Crystal record: CaRuRhC2 (I-4m2)

The starting structure is a guess, made by putting other elements into a known structure and scaling its cell.

Structure relaxed by r2SCAN in our DFT code. Also run on that structure: the hybrid HSE06 (our DFT code). Relaxed separately: PBEsol (our DFT code) and the machine-learned potential PET-OMAD-S.

Computing times, on virtual CPUs of a shared AMD EPYC server
Method | k-points | One run
r2SCAN (our DFT code) | 10×10×10 | 55 s on 1 CPU
r2SCAN (VASP) | 10×10×10 | not given
PBEsol (our DFT code) | 10×10×10 | 36 s on 1 CPU
r2SCAN+SOC (our DFT code) | 10×10×10 | 76 s on 1 CPU
HSE06 (our DFT code) | 10×10×10 | 64 s on 8 CPUs
PET-OMAD-S | n/a | under 1 s on 1 CPU
One run is the wall time to compute the 5-atom cell from scratch, at fixed geometry with those k-points, plus any analysis of its bands, orbitals and charges, which differs between methods.

The formation energy's elemental references include diamond-cubic C. HSE06 tends to make a metal's bands too wide and its moments too large, so a GGA is often nearer to measurement. The density of states is a broadened average over interpolated bands, and can be 20% or more from the value at the Fermi level itself.

The crystal is tetragonal (I-4m2). Its primitive cell in extended XYZ format, in Å:
5
Lattice="0 -3.7205 0 -3.7205 0 0 1.8603 -1.8603 -5.0718" pbc="T T T"
C -1.86 -1.86 -1.631
C 0 -3.721 -3.441
Ca 0 0 0
Ru 0 -1.86 -2.536
Rh -1.86 -3.721 -2.536

At 0 K, PBEsol finds no imaginary vibration at the zone centre.

Property | Method and value
Formation energy (eV/atom) | r2SCAN gives 0.020, PBEsol gives 0.078, PET-OMAD-S gives 0.041
Volume per atom (Å³) | r2SCAN gives 14.04, PBEsol gives 13.71, PET-OMAD-S gives 13.68
Bulk modulus (GPa) | PBEsol gives 125, PET-OMAD-S gives 126
Density of states at E_F (states/eV per atom) | r2SCAN gives 0.33, HSE06 gives 0.20, PBEsol gives 0.35
Shear modulus (GPa) | PBEsol gives 53, PET-OMAD-S gives 58
Highest phonon at Γ (cm⁻¹) | PBEsol gives 570, PET-OMAD-S gives 568

It has no band gap in r2SCAN. It has none in HSE06 either.